Relaxed structures from a DFT study of Te on Ru's site at the top of the slip by 1/3[1-100] on (0001) in Ru (P63/mmc)

They can include metastable forms and reference structures, such as a clean host or a free molecule. Learned potentials proposed many of the starting structures, and made any amorphous part.

A guest at one site (Ru119Te), relaxed in r2SCAN with the slip held:
120
Lattice="8.1128 -4.6839 0 0 9.3679 0 0 0.8743 21.4274" pbc="T T T"
Ru 5.41 -1.563 0.983
Ru 1.352 0.778 0.988
Ru 4.057 0.778 0.988
Ru 6.763 0.78 0.987
Ru -0.001 3.122 0.992
Ru 2.704 3.127 0.982
Ru 5.409 3.122 0.992
Ru 8.111 3.121 0.983
Ru 1.351 5.467 0.987
Ru 4.058 5.467 0.987
Ru 6.759 5.464 0.987
Ru 2.704 7.808 0.991
Ru 8.11 -3.119 3.115
Ru 4.055 -0.787 3.121
Ru 6.768 -0.787 3.133
Ru 2.704 1.563 3.131
Ru 5.412 1.565 3.115
Ru 1.342 3.907 3.113
Ru 4.067 3.907 3.113
Ru 6.754 3.897 3.133
Ru -0.001 6.247 3.127
Ru 5.409 6.247 3.127
Ru 2.704 6.252 3.128
Ru 1.354 8.581 3.121
Ru 5.409 -1.56 5.239
Ru 1.333 0.765 5.216
Ru 4.076 0.765 5.216
Ru 6.759 0.776 5.239
Ru 2.704 3.164 5.189
Ru 1.35 5.463 5.239
Ru 4.058 5.463 5.239
Ru 6.762 5.46 5.239
Ru 0 7.808 5.239
Ru 0.012 3.12 5.263
Ru 5.396 3.12 5.263
Ru 2.704 7.811 5.252
Ru 8.106 1.567 7.328
Ru 2.704 6.241 7.326
Ru 5.415 6.25 7.328
Ru 7.998 -3.124 7.363
Ru 4.08 -0.857 7.402
Ru 6.758 -0.785 7.354
Te 2.704 1.577 7.411
Ru 5.524 1.56 7.363
Ru 6.763 3.899 7.354
Ru 1.306 3.974 7.395
Ru 4.102 3.974 7.395
Ru 1.328 8.51 7.402
Ru 6.769 -3.024 9.68
Ru 2.704 -0.717 9.72
Ru 5.419 -0.686 9.685
Ru 8.095 -0.686 9.68
Ru 1.315 1.655 9.707
Ru 4.094 1.655 9.707
Ru 6.753 1.66 9.68
Ru 2.704 4.004 9.681
Ru 5.426 3.998 9.68
Ru 8.102 3.998 9.685
Ru 1.366 6.344 9.655
Ru 4.043 6.344 9.655
Ru 5.404 -2.25 11.778
Ru 8.11 -2.245 11.774
Ru 1.351 0.089 11.795
Ru 4.057 0.089 11.795
Ru 6.761 0.096 11.789
Ru 2.704 2.438 11.777
Ru 5.411 2.439 11.774
Ru 1.351 4.78 11.776
Ru 4.058 4.78 11.776
Ru 6.76 4.78 11.789
Ru 0.004 7.118 11.778
Ru 2.704 7.115 11.772
Ru 6.759 -3.027 13.895
Ru 2.704 -0.691 13.906
Ru 5.409 -0.688 13.894
Ru 1.355 1.656 13.902
Ru 4.053 1.656 13.902
Ru 6.762 1.657 13.895
Ru 0.003 3.998 13.899
Ru 2.704 3.996 13.891
Ru 5.406 3.998 13.899
Ru 1.352 6.338 13.894
Ru 4.057 6.338 13.894
Ru 0 8.68 13.894
Ru 5.409 -2.248 16.039
Ru 8.111 -2.248 16.033
Ru 1.351 0.093 16.039
Ru 4.057 0.093 16.039
Ru 6.76 0.093 16.037
Ru 2.704 2.436 16.038
Ru 5.41 2.436 16.033
Ru 1.351 4.779 16.037
Ru 4.058 4.779 16.037
Ru 6.761 4.777 16.037
Ru 0 7.12 16.039
Ru 2.704 7.119 16.038
Ru 6.762 -3.029 18.167
Ru 2.704 -0.686 18.168
Ru 5.409 -0.687 18.165
Ru 1.353 1.656 18.162
Ru 4.055 1.656 18.162
Ru 6.759 1.655 18.167
Ru 0.001 3.996 18.166
Ru 2.704 3.997 18.155
Ru 5.408 3.996 18.166
Ru 1.351 6.338 18.166
Ru 4.058 6.338 18.166
Ru 0 8.681 18.165
Ru 5.409 -2.248 20.286
Ru 1.352 0.094 20.284
Ru 4.056 0.094 20.284
Ru 6.763 0.093 20.285
Ru 0.002 2.436 20.282
Ru 2.704 2.438 20.301
Ru 5.406 2.436 20.282
Ru 8.112 2.436 20.286
Ru 1.353 4.776 20.284
Ru 4.056 4.776 20.284
Ru 6.759 4.777 20.285
Ru 2.704 7.121 20.279

A guest at one site (Ru119Te), relaxed in r2SCAN with the slip held:
120
Lattice="8.1128 -4.6839 0 0 9.3679 0 0 0.8743 21.4274" pbc="T T T"
Ru 5.405 -1.559 0.985
Ru 8.111 -1.551 0.976
Ru 1.352 0.778 1
Ru 4.064 0.777 0.976
Ru 6.758 0.779 0.98
Ru 2.706 3.133 0.976
Ru 5.412 3.125 0.985
Ru 8.103 3.118 0.974
Ru 1.352 5.462 0.986
Ru 4.059 5.463 0.98
Ru 6.753 5.461 0.976
Ru 2.714 7.802 0.974
Ru 8.095 -3.115 3.078
Ru 4.058 -0.779 3.126
Ru 6.754 -0.777 3.121
Ru 2.722 1.569 3.078
Ru 5.408 1.561 3.125
Ru 8.108 1.557 3.115
Ru 1.352 3.907 3.121
Ru 4.063 3.907 3.121
Ru 6.759 3.905 3.126
Ru 2.709 6.241 3.115
Ru 5.41 6.245 3.125
Ru 1.352 8.566 3.079
Ru 8.099 -1.505 5.247
Ru 2.718 3.179 5.247
Ru 1.352 5.472 5.23
Ru 5.412 -1.559 5.252
Ru 4.09 0.769 5.27
Ru 6.755 0.778 5.251
Ru 5.405 3.125 5.252
Ru 8.077 3.083 5.25
Ru 4.062 5.462 5.251
Ru 6.727 5.453 5.27
Ru 2.74 7.766 5.25
Te 1.352 0.766 5.367
Ru 1.352 3.93 7.34
Ru 0.013 6.22 7.342
Ru 2.692 6.22 7.342
Ru 4.045 -0.793 7.37
Ru 6.746 -0.756 7.355
Ru 5.401 1.568 7.368
Ru 4.071 3.928 7.355
Ru 6.772 3.891 7.37
Ru 5.416 6.252 7.368
Ru 8.038 -3.059 7.481
Ru 2.78 1.625 7.481
Ru 1.352 8.445 7.504
Ru 6.742 -3.039 9.695
Ru 2.733 -0.668 9.703
Ru 5.4 -0.688 9.672
Ru 1.352 1.612 9.671
Ru 4.075 1.645 9.695
Ru 6.77 1.655 9.669
Ru 0.013 3.993 9.657
Ru 2.692 3.993 9.657
Ru 5.417 3.996 9.672
Ru 8.084 4.016 9.703
Ru 4.048 6.339 9.669
Ru 1.352 6.375 9.65
Ru 5.399 -2.246 11.783
Ru 1.352 0.094 11.789
Ru 4.066 0.097 11.795
Ru 6.767 0.089 11.765
Ru 0.003 2.437 11.778
Ru 2.701 2.437 11.778
Ru 5.418 2.438 11.783
Ru 8.111 2.433 11.776
Ru 1.352 4.778 11.759
Ru 4.05 4.773 11.765
Ru 6.751 4.781 11.795
Ru 2.706 7.117 11.776
Ru 6.762 -3.026 13.893
Ru 2.706 -0.689 13.898
Ru 5.413 -0.685 13.894
Ru 1.352 1.654 13.895
Ru 4.055 1.658 13.893
Ru 6.762 1.65 13.892
Ru 0.003 4.001 13.89
Ru 2.701 4.001 13.89
Ru 5.404 3.999 13.894
Ru 8.111 3.995 13.898
Ru 1.352 6.336 13.888
Ru 4.055 6.334 13.892
Ru 5.408 -2.249 16.033
Ru 1.352 0.093 16.031
Ru 4.057 0.094 16.034
Ru 6.762 0.093 16.032
Ru 0 2.436 16.031
Ru 2.704 2.436 16.031
Ru 5.409 2.435 16.033
Ru 8.112 2.436 16.033
Ru 1.352 4.778 16.033
Ru 4.055 4.777 16.032
Ru 6.76 4.778 16.034
Ru 2.705 7.119 16.033
Ru 6.764 -3.03 18.159
Ru 2.705 -0.686 18.158
Ru 5.407 -0.686 18.16
Ru 1.352 1.654 18.168
Ru 4.053 1.654 18.159
Ru 6.76 1.655 18.164
Ru 0.001 3.997 18.157
Ru 2.703 3.997 18.157
Ru 5.41 3.998 18.16
Ru 1.352 6.338 18.159
Ru 4.057 6.339 18.164
Ru 0 8.682 18.158
Ru 5.408 -2.248 20.278
Ru 1.352 0.094 20.285
Ru 4.054 0.095 20.286
Ru 6.76 0.093 20.275
Ru 0.002 2.436 20.285
Ru 2.702 2.436 20.285
Ru 5.409 2.436 20.278
Ru 8.112 2.435 20.276
Ru 1.352 4.775 20.287
Ru 4.057 4.777 20.275
Ru 6.763 4.779 20.286
Ru 2.705 7.119 20.276

A guest at one site (Ru119Te), relaxed in r2SCAN with the slip held:
120
Lattice="8.1128 -4.6839 0 0 9.3679 0 0 0.8743 21.4274" pbc="T T T"
Ru 1.319 0.763 0.933
Ru 4.089 0.763 0.933
Ru 2.704 3.16 0.937
Ru 5.413 -1.563 0.98
Ru 8.108 -1.559 0.985
Ru 6.762 0.779 0.978
Ru 5.413 3.125 0.985
Ru 8.108 3.121 0.98
Ru 1.352 5.469 0.978
Ru 4.057 5.469 0.978
Ru 6.759 5.463 0.978
Ru 2.704 7.799 0.981
Ru 8.051 -3.106 3.141
Ru 4.075 -0.841 3.137
Ru 6.758 -0.778 3.142
Te 2.704 1.558 3.118
Ru 5.471 1.578 3.141
Ru 6.764 3.906 3.142
Ru 1.307 3.95 3.138
Ru 4.101 3.95 3.138
Ru 0 6.244 3.141
Ru 2.704 6.241 3.138
Ru 5.408 6.244 3.141
Ru 1.334 8.527 3.137
Ru 5.413 -1.563 5.272
Ru 8.112 -1.556 5.272
Ru 1.332 0.763 5.322
Ru 4.077 0.763 5.322
Ru 6.764 0.775 5.275
Ru 2.704 3.149 5.312
Ru 5.41 3.128 5.272
Ru 8.108 3.121 5.272
Ru 1.355 5.473 5.271
Ru 4.054 5.473 5.271
Ru 6.758 5.459 5.275
Ru 2.704 7.803 5.265
Ru 8.093 -3.119 7.385
Ru 4.064 -0.795 7.391
Ru 6.759 -0.79 7.367
Ru 2.704 1.571 7.364
Ru 5.429 1.565 7.385
Ru 8.109 1.555 7.37
Ru 1.352 3.92 7.389
Ru 4.057 3.92 7.389
Ru 6.763 3.894 7.367
Ru 5.412 6.239 7.37
Ru 2.704 6.254 7.364
Ru 1.345 8.573 7.391
Ru 6.751 -3.026 9.679
Ru 2.704 -0.692 9.677
Ru 5.412 -0.678 9.677
Ru 8.111 -0.693 9.678
Ru 1.356 1.652 9.676
Ru 4.053 1.652 9.676
Ru 6.771 1.658 9.679
Ru 2.704 3.988 9.671
Ru 5.41 3.991 9.678
Ru 8.109 4.006 9.677
Ru 1.347 6.343 9.668
Ru 4.061 6.343 9.668
Ru 5.407 -2.247 11.775
Ru 1.353 0.093 11.777
Ru 4.055 0.093 11.777
Ru 6.764 0.095 11.778
Ru 0.002 2.434 11.774
Ru 2.704 2.435 11.772
Ru 5.407 2.434 11.774
Ru 1.352 4.778 11.772
Ru 4.056 4.778 11.772
Ru 6.758 4.779 11.778
Ru 0.002 7.121 11.775
Ru 2.704 7.118 11.774
Ru 6.761 -3.028 13.887
Ru 2.704 -0.688 13.889
Ru 5.408 -0.687 13.888
Ru 1.354 1.656 13.888
Ru 4.055 1.656 13.888
Ru 6.76 1.656 13.887
Ru 0.002 3.996 13.887
Ru 2.704 3.997 13.884
Ru 5.406 3.996 13.887
Ru 1.352 6.339 13.888
Ru 4.057 6.339 13.888
Ru 0 8.681 13.888
Ru 5.409 -2.248 16.03
Ru 1.352 0.094 16.027
Ru 4.057 0.094 16.027
Ru 6.763 0.092 16.028
Ru 0.002 2.437 16.026
Ru 2.704 2.435 16.04
Ru 5.407 2.437 16.026
Ru 1.352 4.777 16.025
Ru 4.057 4.777 16.025
Ru 6.759 4.776 16.028
Ru 0 7.12 16.03
Ru 2.704 7.121 16.026
Ru 6.76 -3.029 18.155
Ru 2.704 -0.686 18.158
Ru 5.41 -0.687 18.157
Ru 1.352 1.654 18.158
Ru 4.057 1.654 18.158
Ru 6.761 1.654 18.155
Ru 0.003 3.997 18.159
Ru 2.704 3.998 18.156
Ru 5.406 3.997 18.159
Ru 8.112 3.997 18.157
Ru 1.352 6.34 18.156
Ru 4.057 6.34 18.156
Ru 5.409 -2.248 20.274
Ru 8.104 -2.243 20.269
Ru 1.354 0.083 20.271
Ru 4.054 0.083 20.271
Ru 6.765 0.091 20.28
Ru 2.704 2.438 20.291
Ru 5.417 2.441 20.269
Ru 1.342 4.782 20.269
Ru 4.066 4.782 20.269
Ru 6.757 4.775 20.28
Ru 0 7.12 20.274
Ru 2.704 7.122 20.278

A guest at one site (Ru119Te), relaxed in r2SCAN with the slip held:
120
Lattice="8.1128 -4.6839 0 0 9.3679 0 0 0.8743 21.4274" pbc="T T T"
Ru 5.412 -1.564 0.994
Ru 8.096 -1.497 0.995
Te 1.352 0.781 0.995
Ru 4.123 0.764 0.994
Ru 6.762 0.78 0.994
Ru 5.405 3.12 0.994
Ru 8.068 3.075 0.995
Ru 2.721 3.187 0.995
Ru 6.694 5.448 0.994
Ru 1.352 5.47 0.994
Ru 4.055 5.464 0.994
Ru 2.749 7.759 0.995
Ru 8.084 -3.108 3.199
Ru 4.057 -0.78 3.153
Ru 6.756 -0.779 3.154
Ru 2.733 1.576 3.199
Ru 5.412 1.563 3.157
Ru 8.112 1.559 3.156
Ru 1.352 3.908 3.151
Ru 4.061 3.905 3.154
Ru 6.76 3.904 3.153
Ru 2.705 6.243 3.156
Ru 5.405 6.247 3.157
Ru 1.352 8.551 3.203
Ru 5.405 -1.559 5.267
Ru 1.352 0.78 5.269
Ru 4.061 0.776 5.28
Ru 6.761 0.778 5.273
Ru 0.001 3.135 5.274
Ru 2.704 3.135 5.274
Ru 5.412 3.125 5.267
Ru 8.102 3.116 5.282
Ru 1.352 5.465 5.264
Ru 4.057 5.462 5.273
Ru 6.756 5.46 5.28
Ru 2.715 7.8 5.282
Ru 8.112 -3.112 7.374
Ru 4.05 -0.776 7.373
Ru 6.757 -0.783 7.372
Ru 2.706 1.572 7.374
Ru 5.411 1.558 7.372
Ru 8.112 1.556 7.373
Ru 1.352 3.903 7.362
Ru 4.06 3.901 7.372
Ru 6.767 3.907 7.373
Ru 2.706 6.24 7.373
Ru 5.406 6.242 7.372
Ru 1.352 8.581 7.375
Ru 6.758 -3.029 9.669
Ru 2.704 -0.685 9.674
Ru 5.41 -0.688 9.668
Ru 1.352 1.644 9.669
Ru 4.059 1.655 9.669
Ru 6.761 1.658 9.672
Ru 0 3.996 9.667
Ru 2.705 3.996 9.667
Ru 5.407 3.996 9.668
Ru 1.352 6.344 9.668
Ru 4.056 6.342 9.672
Ru 0 8.683 9.674
Ru 5.41 -2.248 11.769
Ru 1.352 0.094 11.772
Ru 4.057 0.094 11.769
Ru 6.763 0.093 11.767
Ru 0.002 2.436 11.766
Ru 2.702 2.436 11.766
Ru 5.407 2.436 11.769
Ru 1.352 4.778 11.766
Ru 4.054 4.777 11.767
Ru 6.76 4.778 11.769
Ru 0 7.12 11.77
Ru 2.704 7.12 11.77
Ru 6.763 -3.03 13.881
Ru 2.705 -0.686 13.881
Ru 5.408 -0.686 13.881
Ru 1.352 1.656 13.896
Ru 4.054 1.654 13.881
Ru 6.76 1.655 13.883
Ru 0.002 3.996 13.879
Ru 2.702 3.996 13.879
Ru 5.409 3.998 13.881
Ru 1.352 6.337 13.881
Ru 4.057 6.339 13.883
Ru -0.001 8.682 13.881
Ru 5.407 -2.249 16.022
Ru 1.352 0.091 16.024
Ru 4.055 0.095 16.028
Ru 6.76 0.094 16.022
Ru 0 2.437 16.025
Ru 2.704 2.437 16.025
Ru 5.41 2.435 16.022
Ru 1.352 4.779 16.026
Ru 4.058 4.778 16.022
Ru 6.762 4.779 16.028
Ru -0.001 7.118 16.023
Ru 2.705 7.118 16.023
Ru 6.752 -3.035 18.144
Ru 2.715 -0.692 18.145
Ru 4.065 1.648 18.144
Ru 0.002 4.008 18.143
Ru 2.702 4.008 18.143
Ru 8.102 3.992 18.145
Ru 5.406 -0.686 18.157
Ru 1.352 1.654 18.163
Ru 6.76 1.655 18.153
Ru 5.411 3.998 18.157
Ru 1.352 6.337 18.156
Ru 4.057 6.339 18.153
Ru 8.083 -2.231 20.228
Ru 1.352 0.059 20.229
Ru 2.735 2.453 20.228
Ru 5.406 -2.246 20.273
Ru 4.059 0.092 20.281
Ru 6.756 0.095 20.273
Ru 5.411 2.438 20.273
Ru 1.352 4.782 20.279
Ru 4.061 4.779 20.273
Ru 6.758 4.776 20.281
Ru 0.001 7.116 20.272
Ru 2.703 7.116 20.272

A guest at one site (Ru119Te), relaxed in r2SCAN with the slip held:
120
Lattice="8.1128 -4.6839 0 0 9.3679 0 0 0.8743 21.4274" pbc="T T T"
Ru 5.405 -1.558 1.003
Ru 1.352 0.78 0.993
Ru 4.066 0.775 1.017
Ru 6.76 0.78 1.007
Ru 0 3.135 1.014
Ru 2.704 3.135 1.014
Ru 5.412 3.126 1.003
Ru 8.102 3.116 1.016
Ru 1.352 5.461 1.003
Ru 4.057 5.464 1.007
Ru 6.751 5.459 1.017
Ru 2.715 7.8 1.016
Ru 4.053 -0.781 3.146
Ru 0.001 1.563 3.146
Ru 2.703 1.563 3.146
Ru 8.111 1.559 3.15
Ru 1.352 3.902 3.145
Ru 6.764 3.903 3.146
Ru 2.706 6.243 3.15
Ru 1.352 8.587 3.148
Ru 6.759 -0.778 3.15
Ru 5.41 1.561 3.152
Ru 4.058 3.906 3.15
Ru 5.407 6.245 3.152
Ru 5.408 -1.56 5.263
Ru 1.352 0.783 5.256
Ru 4.052 0.779 5.266
Ru 6.76 0.782 5.262
Ru -0.001 3.123 5.263
Ru 2.705 3.123 5.263
Ru 5.409 3.124 5.263
Ru 1.352 5.463 5.264
Ru 4.057 5.466 5.262
Ru 6.765 5.463 5.266
Ru 0.002 7.805 5.266
Ru 2.702 7.805 5.266
Ru 8.108 -3.119 7.368
Ru 4.056 -0.785 7.363
Ru 6.761 -0.778 7.361
Ru 2.709 1.565 7.368
Ru 5.403 1.56 7.363
Ru 1.352 3.902 7.358
Ru 4.056 3.906 7.361
Ru 6.761 3.898 7.363
Ru 0.003 6.242 7.363
Ru 2.701 6.242 7.363
Ru 5.414 6.244 7.363
Ru 1.352 8.595 7.368
Ru 6.76 -3.033 9.659
Ru 2.703 -0.684 9.658
Ru 5.407 -0.682 9.66
Ru 1.352 1.648 9.673
Ru 4.057 1.651 9.659
Ru 6.76 1.658 9.662
Ru 0.001 3.994 9.654
Ru 2.704 3.994 9.654
Ru 5.41 4.002 9.66
Ru 1.352 6.339 9.659
Ru 4.057 6.341 9.662
Ru 0.001 8.684 9.658
Ru 5.408 -2.247 11.758
Ru 1.352 0.09 11.766
Ru 4.056 0.095 11.763
Ru 6.761 0.093 11.757
Ru 0.001 2.435 11.762
Ru 2.703 2.435 11.762
Ru 5.409 2.437 11.758
Ru 1.352 4.78 11.759
Ru 4.056 4.777 11.757
Ru 6.761 4.779 11.763
Ru 0 7.119 11.76
Ru 2.704 7.119 11.76
Ru 6.752 -3.034 13.867
Ru 2.716 -0.691 13.869
Ru 5.407 -0.684 13.879
Ru 4.065 1.65 13.867
Ru 1.352 1.652 13.891
Ru 6.76 1.653 13.872
Ru 0.002 4.009 13.865
Ru 2.702 4.009 13.865
Ru 5.41 4 13.879
Ru 8.101 3.993 13.869
Ru 1.352 6.335 13.88
Ru 4.057 6.337 13.872
Ru 5.406 -2.247 16.017
Ru 8.08 -2.23 15.967
Ru 1.352 0.057 15.97
Ru 4.06 0.092 16.023
Ru 6.757 0.095 16.021
Ru 5.411 2.437 16.017
Ru 2.737 2.454 15.967
Ru 1.352 4.784 16.022
Ru 4.06 4.779 16.021
Ru 6.757 4.776 16.023
Ru 0 7.115 16.018
Ru 2.705 7.115 16.018
Ru 6.701 -3.045 18.165
Ru 2.748 -0.731 18.167
Ru 5.412 -0.69 18.166
Ru 8.097 -0.628 18.164
Ru 4.116 1.639 18.165
Te 1.352 1.656 18.155
Ru 6.762 1.655 18.165
Ru 5.405 3.994 18.166
Ru 8.069 3.953 18.167
Ru 2.72 4.056 18.164
Ru 1.352 6.346 18.167
Ru 4.055 6.339 18.165
Ru 5.405 -2.246 20.304
Ru 4.06 0.092 20.3
Ru 6.757 0.096 20.303
Ru 5.412 2.438 20.304
Ru 1.352 4.784 20.299
Ru 4.061 4.78 20.303
Ru 6.757 4.776 20.3
Ru 0 7.114 20.305
Ru 2.704 7.114 20.305
Ru 8.085 -2.232 20.352
Ru 1.352 0.061 20.352
Ru 2.733 2.451 20.352
